Relaxed structures from a DFT study of GeH4 adsorbed on a free sheet of graphene

They can include metastable forms and reference structures, such as a clean host or a free molecule. Learned potentials proposed many of the starting structures, and made any amorphous part.

A slab (C50GeH4), relaxed in r2SCAN+rVV10 with the first atom held:
55
Lattice="12.2736 0 0 -6.1368 10.6293 0 0 0 17" pbc="T T F"
C 0 0 5.001
C 2.455 0 5.005
C 4.909 0 5.011
C 7.364 0 5.013
C 9.819 0 5.008
C 0 1.417 5
C 2.455 1.417 4.999
C 4.909 1.417 5.007
C 7.364 1.417 5.012
C 9.819 1.417 5.008
C -1.227 2.126 5.004
C 1.227 2.126 4.995
C 3.682 2.126 4.998
C 6.137 2.126 5.009
C 8.591 2.126 5.011
C -1.227 3.543 5.006
C 1.227 3.543 4.99
C 3.682 3.543 4.992
C 6.137 3.543 5.008
C 8.591 3.543 5.013
C -2.455 4.252 5.012
C 0 4.252 4.999
C 2.454 4.252 4.987
C 4.909 4.252 5.001
C 7.364 4.252 5.012
C -2.455 5.669 5.013
C 0 5.669 5.004
C 2.455 5.669 4.993
C 4.909 5.669 5.003
C 7.364 5.669 5.013
C -3.682 6.378 5.014
C -1.227 6.378 5.012
C 1.227 6.378 5.001
C 3.682 6.378 5
C 6.136 6.378 5.01
C -3.682 7.795 5.013
C -1.227 7.795 5.014
C 1.227 7.795 5.009
C 3.682 7.795 5.006
C 6.137 7.795 5.009
C -4.91 8.503 5.009
C -2.455 8.504 5.013
C 0 8.504 5.013
C 2.455 8.504 5.009
C 4.909 8.503 5.007
C -4.909 9.921 5.005
C -2.455 9.921 5.01
C 0 9.921 5.013
C 2.455 9.921 5.011
C 4.909 9.921 5.005
H 1.163 4.988 7.945
H 2.433 2.852 7.974
H 3.648 5.02 7.961
Ge 2.411 4.292 8.467
H 2.4 4.307 9.988

A slab (C50GeH4), relaxed in r2SCAN+rVV10 with the first atom held:
55
Lattice="12.2736 0 0 -6.1368 10.6293 0 0 0 17" pbc="T T F"
C 0 0 5.001
C 2.455 0 4.997
C 4.909 0 4.99
C 7.364 0 4.987
C 9.819 0 4.989
C 0 1.417 4.987
C 2.455 1.417 4.993
C 4.91 1.417 4.989
C 7.364 1.417 4.985
C 9.819 1.417 4.979
C -1.227 2.126 4.976
C 1.227 2.126 4.988
C 3.682 2.126 4.991
C 6.137 2.126 4.986
C 8.592 2.126 4.98
C -1.227 3.543 4.973
C 1.227 3.543 4.984
C 3.682 3.543 4.989
C 6.137 3.543 4.986
C 8.592 3.543 4.98
C -2.455 4.252 4.977
C 0 4.252 4.979
C 2.455 4.252 4.987
C 4.909 4.252 4.989
C 7.364 4.252 4.985
C -2.455 5.669 4.983
C 0 5.669 4.982
C 2.455 5.669 4.988
C 4.909 5.669 4.991
C 7.364 5.669 4.989
C -3.682 6.378 4.989
C -1.227 6.378 4.984
C 1.227 6.378 4.986
C 3.682 6.378 4.991
C 6.137 6.378 4.993
C -3.682 7.795 4.994
C -1.227 7.795 4.988
C 1.227 7.795 4.988
C 3.682 7.795 4.994
C 6.137 7.795 4.998
C -4.909 8.503 4.999
C -2.455 8.503 4.992
C 0 8.503 4.988
C 2.455 8.503 4.991
C 4.909 8.504 4.998
C -4.909 9.921 5.002
C -2.455 9.921 4.994
C 0 9.921 4.989
C 2.455 9.921 4.989
C 4.909 9.921 4.998
H 9.801 2.887 7.923
H 11.052 0.739 7.978
H 0.013 2.895 7.957
Ge -1.234 2.183 8.459
H -1.255 2.211 9.98

A slab (C50GeH4), relaxed in r2SCAN+rVV10 with the first atom held:
55
Lattice="12.2736 0 0 -6.1368 10.6293 0 0 0 17" pbc="T T F"
C 0 0 5.001
C 2.455 0 4.997
C 4.909 0 4.994
C 7.364 0 4.994
C 9.819 0 4.997
C 0 1.417 4.999
C 2.455 1.417 4.994
C 4.91 1.417 4.986
C 7.364 1.417 4.987
C 9.819 1.417 4.995
C -1.228 2.126 4.997
C 1.227 2.126 4.997
C 3.682 2.126 4.988
C 6.137 2.126 4.98
C 8.591 2.126 4.99
C -1.227 3.543 4.997
C 1.227 3.543 4.996
C 3.682 3.543 4.985
C 6.137 3.543 4.975
C 8.591 3.543 4.987
C -2.455 4.252 4.994
C 0 4.252 4.999
C 2.455 4.252 4.993
C 4.909 4.252 4.979
C 7.364 4.252 4.98
C -2.455 5.669 4.997
C 0 5.669 5.001
C 2.455 5.669 4.996
C 4.909 5.669 4.985
C 7.364 5.669 4.987
C -3.682 6.378 4.994
C -1.228 6.378 5.001
C 1.227 6.378 5.001
C 3.682 6.378 4.993
C 6.137 6.377 4.988
C -3.682 7.795 4.997
C -1.227 7.795 5.001
C 1.227 7.795 5.001
C 3.682 7.795 4.996
C 6.137 7.795 4.994
C -4.91 8.503 4.996
C -2.455 8.503 4.999
C 0 8.503 5.001
C 2.455 8.503 4.999
C 4.909 8.503 4.996
C -4.909 9.921 4.999
C -2.455 9.921 4.997
C 0 9.921 4.997
C 2.455 9.921 4.997
C 4.909 9.921 4.999
H 4.862 2.814 7.943
H 6.085 4.977 7.949
H 7.348 2.836 7.959
Ge 6.095 3.543 8.456
H 6.085 3.543 9.977

A slab (C50GeH4), relaxed in r2SCAN+rVV10 with the first atom held:
55
Lattice="12.2736 0 0 -6.1368 10.6293 0 0 0 17" pbc="T T F"
C 0 0 5.001
C 2.455 0 5.03
C 4.909 0 5.048
C 7.364 0 5.044
C 9.819 0 5.019
C 0 1.417 5.019
C 2.455 1.417 5.036
C 4.91 1.417 5.05
C 7.364 1.417 5.047
C 9.819 1.417 5.03
C -1.227 2.126 5.029
C 1.227 2.126 5.032
C 3.682 2.126 5.046
C 8.592 2.126 5.043
C -1.227 3.543 5.042
C 1.227 3.543 5.043
C 3.682 3.543 5.048
C 8.592 3.543 5.048
C -2.455 4.252 5.048
C 0 4.252 5.045
C 2.455 4.252 5.046
C 4.91 4.252 5.047
C 7.364 4.252 5.049
C -2.455 5.669 5.05
C 0 5.669 5.05
C 2.455 5.669 5.044
C 4.909 5.669 5.037
C 7.364 5.669 5.043
C -3.682 6.378 5.044
C 1.227 6.378 5.046
C 3.682 6.378 5.033
C 6.137 6.378 5.032
C -3.682 7.795 5.037
C -1.227 7.795 5.05
C 1.228 7.795 5.043
C 3.682 7.795 5.02
C 6.137 7.795 5.014
C -4.91 8.503 5.02
C -2.455 8.503 5.044
C 0 8.503 5.048
C 2.455 8.503 5.03
C 4.909 8.503 5.006
C -4.909 9.921 5.014
C -2.455 9.921 5.042
C 0 9.921 5.048
C 2.455 9.92 5.031
C 4.909 9.921 5.002
C 6.137 2.126 5.051
C 6.137 3.543 5.05
C -1.227 6.378 5.051
H 4.904 7.085 7.986
H 3.654 9.233 7.964
H 6.139 9.242 7.971
Ge 4.898 8.525 8.48
H 4.893 8.538 10.001
